Relaxed crystal structures

Sr3VO6 (Cmc21), relaxed in r2SCAN:
{"group": "Cmc2_1", "cell": {"a": 9.893, "b": 12.388, "c": 5.439}, "sites": [["Sr", "4a", 0, 0.1039, 0], ["Sr", "8b", 0.1938, 0.3912, 0.0339], ["V", "4a", 0, 0.3047, 0.5765], ["O", "4a", 0, 0.2939, 0.2601], ["O", "4a", 0, 0.4353, 0.6798], ["O", "8b", 0.1382, 0.2445, 0.7071], ["O", "8b", 0.1626, 0.0091, 0.2682]]}

SrVO2(PO4) (P21/c), relaxed in r2SCAN:
{"group": "P2_1/c", "cell": {"a": 5.492, "b": 9.799, "c": 8.493, "beta": 91.08}, "sites": [["Sr", "4e", 0.1468, 0.1875, 0.425], ["V", "4e", 0.338, 0.59, 0.4116], ["P", "4e", 0.3362, 0.608, 0.7851], ["O", "4e", 0.0819, 0.6349, 0.3293], ["O", "4e", 0.1185, 0.5781, 0.8851], ["O", "4e", 0.257, 0.6617, 0.6182], ["O", "4e", 0.3106, 0.0735, 0.9672], ["O", "4e", 0.4739, 0.0311, 0.2702], ["O", "4e", 0.4924, 0.2169, 0.6411]]}

LiSrVF6 (P-31c), relaxed in r2SCAN:
{"group": "P-31c", "cell": {"a": 5.192, "c": 10.467}, "sites": [["Li", "2c", "1/3", "2/3", 0.25], ["Sr", "2b", 0, 0, 0], ["V", "2d", "2/3", "1/3", 0.25], ["F", "12i", 0.0132, 0.3706, 0.6456]]}
